Relaxed point defects in B4C (Cm)

Each is one defect in a periodic cell, named by the atoms that it adds and removes. Nearby atoms may have rearranged, and its site needn't be the most stable one. Unless it was free, the lattice is the bulk crystal's, which may come from another functional.

Mn in place of one B atom (B95C24Mn, charge +1, atomic moments summing to 3 μB), loosely relaxed in r2SCAN:
120
Lattice="-4.8624 0 8.8413 -8.7532 -5.5942 -0.0008 8.7532 -5.5942 0.0008" pbc="T T T"
B 0.836 -9.737 0.518
B -3.475 -6.967 0.508
B 0.888 -7.03 0.522
B 5.244 -6.961 0.527
B -3.473 -4.231 0.508
B 0.885 -4.165 0.522
B 5.247 -4.237 0.526
B 0.838 -1.458 0.518
B -2.001 -9.301 1.342
B -1.96 -7.508 1.326
B -6.441 -6.523 1.34
B -6.441 -4.674 1.339
B -1.957 -3.686 1.324
B -2.001 -1.896 1.339
B -0.596 -10.281 1.423
B -4.936 -7.491 1.433
B -0.553 -6.505 1.424
B 2.388 -6.501 1.356
B -0.553 -4.688 1.421
B 2.389 -4.698 1.352
B -4.937 -3.705 1.436
B -0.595 -0.912 1.424
B 3.81 -7.494 1.453
B 3.811 -3.702 1.452
B 0.887 -9.751 2.275
B -3.326 -6.968 2.287
B 0.949 -7.018 2.273
B 5.33 -6.969 2.276
B -3.314 -4.232 2.283
B 0.948 -4.176 2.273
B 5.33 -4.228 2.276
B 0.889 -1.443 2.274
Mn -4.947 -5.597 2.612
B -2.533 -8.414 2.801
B 1.823 -5.596 2.796
B -2.53 -2.782 2.799
B -4.327 -8.395 2.932
B -8.795 -5.598 2.907
B -7.06 -5.597 2.85
B 0.027 -5.597 2.906
B -4.328 -2.804 2.932
C -3.094 -5.597 3.042
C 1.072 -8.39 3.101
C 5.445 -5.6 3.105
C 1.072 -2.805 3.1
B -0.262 -8.381 3.599
B 4.102 -5.597 3.588
B -0.261 -2.812 3.6
C -1.602 -8.396 4.095
C -6.124 -5.598 4.138
C 2.765 -5.596 4.088
C -1.602 -2.797 4.095
C -5.072 -8.382 4.399
C -9.482 -5.596 4.403
B -2.431 -5.598 4.435
C -0.688 -5.593 4.405
B 6.306 -5.598 4.435
B -6.806 -2.801 4.419
C -5.071 -2.811 4.399
B 1.948 -2.801 4.42
B -5.925 -6.952 4.933
B 2.816 -6.959 4.945
B -5.919 -4.241 4.933
B 2.819 -4.234 4.945
B -1.569 -9.755 4.956
B -1.553 -7.036 4.956
B -1.551 -4.161 4.956
B -1.566 -1.439 4.956
B -4.428 -9.289 5.768
B -7.381 -7.48 5.848
B -4.426 -7.483 5.763
B 1.376 -7.486 5.849
B -8.81 -6.498 5.767
B -0.045 -6.499 5.772
B -8.809 -4.699 5.765
B -3.005 -4.686 5.849
B -0.044 -4.697 5.773
B -7.38 -3.713 5.85
B -4.425 -3.712 5.766
B -4.429 -1.908 5.766
B -3.01 -10.28 5.864
B -3.004 -6.508 5.851
B 1.378 -3.707 5.852
B -3.01 -0.913 5.867
B -1.489 -9.769 6.702
B -5.861 -6.968 6.692
B -1.483 -7.019 6.698
B 2.887 -6.973 6.691
B -5.861 -4.226 6.691
B -1.483 -4.175 6.699
B 2.891 -4.221 6.69
B -1.488 -1.425 6.702
B -4.992 -8.39 7.208
B -9.364 -5.597 7.215
B -0.612 -5.598 7.218
B -4.993 -2.803 7.209
B -6.782 -8.395 7.318
B -11.161 -5.597 7.333
B -2.407 -5.599 7.323
B -6.782 -2.8 7.319
C -1.355 -8.396 7.527
C -5.718 -5.597 7.516
C 3.013 -5.595 7.516
C -1.357 -2.799 7.528
B -2.706 -8.386 7.979
B -7.063 -5.598 7.976
B 1.666 -5.6 7.982
B -2.708 -2.809 7.978
C -4.042 -8.388 8.498
C -8.4 -5.598 8.498
C 0.333 -5.6 8.511
C -4.044 -2.805 8.497
C -7.507 -8.397 8.806
C -11.905 -5.596 8.819
B -4.848 -5.598 8.835
C -3.115 -5.597 8.817
B 3.873 -5.598 8.835
B -9.233 -2.806 8.835
C -7.506 -2.797 8.807
B -0.479 -2.799 8.835

Mn in place of one B atom (B95C24Mn, charge +3, atomic moments summing to 1.2 μB), loosely relaxed in r2SCAN:
120
Lattice="-4.8624 0 8.8413 -8.7532 -5.5942 -0.0008 8.7532 -5.5942 0.0008" pbc="T T T"
B 0.843 -9.715 0.503
B -3.468 -6.962 0.495
B 0.881 -7.027 0.52
B 5.235 -6.96 0.525
B -3.471 -4.233 0.49
B 0.877 -4.167 0.519
B 5.24 -4.233 0.525
B 0.846 -1.479 0.505
B -2.011 -9.287 1.341
B -1.96 -7.498 1.329
B -6.466 -6.493 1.34
B -6.466 -4.704 1.338
B -1.957 -3.693 1.325
B -2.01 -1.909 1.335
B -0.584 -10.277 1.432
B -0.559 -6.501 1.428
B 2.378 -6.499 1.356
B -0.559 -4.693 1.425
B 2.379 -4.699 1.35
B -0.583 -0.915 1.432
B -4.892 -7.5 1.462
B 3.798 -7.491 1.456
B -4.896 -3.692 1.462
B 3.796 -3.703 1.456
B 0.895 -9.733 2.272
B -3.377 -6.99 2.29
B 0.944 -7.015 2.273
B 5.329 -6.957 2.278
B -3.364 -4.21 2.285
B 0.942 -4.177 2.272
B 5.326 -4.236 2.279
B 0.896 -1.459 2.273
Mn -4.941 -5.593 2.511
B -2.534 -8.412 2.818
B -7.019 -5.598 2.797
B 1.82 -5.595 2.799
B -2.53 -2.781 2.815
B -8.785 -5.6 2.924
B 0.024 -5.595 2.908
B -4.328 -8.428 2.952
B -4.329 -2.769 2.952
C 1.075 -8.391 3.099
C -3.178 -5.596 3.081
C 5.443 -5.599 3.103
C 1.075 -2.804 3.097
B -0.259 -8.367 3.606
B 4.101 -5.594 3.6
B -0.258 -2.823 3.607
C -1.603 -8.391 4.096
C -5.99 -5.595 4.087
C 2.76 -5.593 4.088
C -1.601 -2.798 4.096
C -5.072 -8.393 4.403
B 1.95 -8.39 4.412
C -9.472 -5.595 4.405
B -2.429 -5.596 4.446
C -0.696 -5.59 4.398
B 6.311 -5.596 4.43
C -5.069 -2.795 4.403
B 1.95 -2.802 4.412
B -5.908 -6.959 4.911
B 2.814 -6.95 4.946
B -5.897 -4.228 4.909
B 2.817 -4.237 4.946
B -1.567 -9.751 4.954
B -1.557 -7.038 4.957
B -1.552 -4.154 4.957
B -1.564 -1.439 4.953
B -4.43 -9.294 5.77
B -7.376 -7.467 5.834
B -4.421 -7.485 5.758
B 1.37 -7.491 5.842
B -8.808 -6.497 5.763
B -0.049 -6.496 5.767
B -8.807 -4.697 5.761
B -0.046 -4.695 5.77
B -7.377 -3.721 5.835
B -4.42 -3.705 5.761
B 1.374 -3.699 5.847
B -4.43 -1.9 5.765
B -3.007 -10.277 5.859
B -3.01 -6.507 5.854
B -3.008 -4.682 5.855
B -3.009 -0.909 5.862
B -1.487 -9.766 6.698
B -5.862 -6.96 6.682
B -1.486 -7.017 6.7
B 2.879 -6.971 6.69
B -5.861 -4.232 6.68
B -1.485 -4.173 6.7
B 2.887 -4.217 6.691
B -1.487 -1.423 6.698
B -4.996 -8.384 7.205
B -9.363 -5.595 7.211
B -0.617 -5.597 7.216
B -4.997 -2.804 7.204
B -6.785 -8.384 7.31
B -11.156 -5.595 7.322
B -2.412 -5.596 7.328
B -6.786 -2.808 7.309
C -1.354 -8.396 7.522
C -5.715 -5.595 7.505
C 3.006 -5.594 7.52
C -1.356 -2.792 7.525
B -2.712 -8.37 7.952
B -7.063 -5.597 7.957
B 1.655 -5.596 7.977
B -2.714 -2.825 7.951
C -4.042 -8.378 8.491
C -8.399 -5.598 8.497
C 0.323 -5.599 8.514
C -4.045 -2.814 8.487
C -7.508 -8.386 8.803
B -0.488 -8.396 8.824
C -11.913 -5.594 8.797
B -4.856 -5.598 8.83
C -3.124 -5.597 8.816
B 3.877 -5.597 8.824
C -7.508 -2.805 8.802
B -0.487 -2.796 8.827

Mn in place of one B atom (B95C24Mn, charge +5, atomic moments summing to 0.7 μB), loosely relaxed in r2SCAN:
120
Lattice="-4.8624 0 8.8413 -8.7532 -5.5942 -0.0008 8.7532 -5.5942 0.0008" pbc="T T T"
B 0.006 -5.598 0.009
B 0.91 -9.757 0.529
B 0.892 -7.029 0.542
B -3.489 -6.944 0.523
B 5.274 -6.934 0.474
B -3.492 -4.236 0.514
B 0.884 -4.157 0.539
B 5.289 -4.239 0.482
B 0.89 -1.434 0.527
B -2.007 -9.289 1.311
B -1.968 -7.5 1.342
B -6.336 -6.49 1.348
B -1.963 -3.68 1.332
B -2.013 -1.892 1.29
B -4.918 -7.5 1.44
B 3.831 -7.461 1.421
B 2.393 -6.49 1.357
B -6.335 -4.704 1.362
B -0.559 -4.694 1.447
B 2.397 -4.704 1.352
B -4.921 -3.674 1.437
B 3.827 -3.717 1.429
B -0.554 -6.499 1.452
B -0.516 -0.926 1.539
B -0.526 -10.287 1.554
B -3.405 -6.969 2.285
B 0.965 -7.016 2.291
B 5.344 -6.938 2.264
B -7.756 -4.161 2.334
B -3.395 -4.213 2.281
B 0.958 -4.177 2.293
B 5.346 -4.241 2.275
B 0.99 -1.448 2.321
B -2.531 -8.397 2.806
B -6.892 -5.602 2.831
B 1.838 -5.595 2.813
B -2.53 -2.778 2.799
B -4.324 -8.403 2.919
B 0.046 -5.598 2.924
B -4.324 -2.776 2.914
B -8.672 -5.594 3.011
C 1.101 -8.385 3.107
C -3.25 -5.585 3.09
C 5.468 -5.593 3.101
C 1.112 -2.808 3.105
B -0.25 -8.382 3.579
B -4.595 -5.598 3.58
B 4.124 -5.595 3.592
B -0.245 -2.805 3.564
C -1.587 -8.401 4.093
C -5.932 -5.6 4.1
C 2.779 -5.597 4.108
C -1.582 -2.788 4.086
B -6.805 -8.386 4.427
C -5.054 -8.403 4.408
B -11.174 -5.598 4.424
C -9.439 -5.597 4.436
B -2.402 -5.596 4.418
C -0.678 -5.597 4.408
B -6.797 -2.817 4.42
C -5.054 -2.785 4.402
B -1.567 -7.054 4.944
B 2.843 -6.97 4.93
B 2.847 -4.225 4.932
B -1.57 -4.133 4.941
B -1.548 -9.755 4.959
B -5.922 -6.954 4.957
B -5.908 -4.245 4.952
B -1.546 -1.44 4.957
B -4.397 -9.298 5.77
B -4.413 -7.504 5.769
B -8.801 -6.496 5.796
B -0.067 -6.525 5.778
B -8.801 -4.707 5.792
B -0.082 -4.681 5.768
B -4.408 -3.688 5.772
B -4.406 -1.895 5.769
B -2.993 -10.287 5.86
B -7.376 -7.452 5.862
B 1.387 -7.55 5.87
B -3.003 -6.51 5.857
B -3.004 -4.678 5.856
B -7.366 -3.746 5.859
B 1.393 -3.652 5.886
B -2.99 -0.91 5.859
B -5.858 -9.769 6.689
B -1.486 -9.768 6.712
B -5.848 -6.963 6.709
B -1.516 -7.046 6.703
B -5.844 -4.232 6.707
B -1.521 -4.145 6.705
B -5.871 -1.429 6.693
B -1.485 -1.427 6.708
B 0.972 -5.525 6.935
B -4.957 -8.392 7.248
B -9.362 -5.598 7.241
B -0.71 -5.602 7.242
C 2.48 -5.601 7.166
B -4.96 -2.8 7.24
B -6.78 -8.36 7.338
B -11.165 -5.601 7.329
B -2.471 -5.597 7.339
B -6.783 -2.836 7.329
C -1.352 -8.394 7.524
C -5.716 -5.596 7.533
C -1.351 -2.801 7.529
B -2.687 -8.401 8.024
B -7.065 -5.592 8.001
B -2.692 -2.788 8.019
C -4.026 -8.396 8.543
C -8.403 -5.593 8.515
C 0.341 -5.581 8.486
C -4.032 -2.794 8.539
Mn 3.467 -5.554 8.679
B -9.223 -8.388 8.83
C -7.498 -8.383 8.8
C -11.901 -5.602 8.814
C -3.137 -5.593 8.83
B -9.225 -2.793 8.827
C -7.5 -2.798 8.792
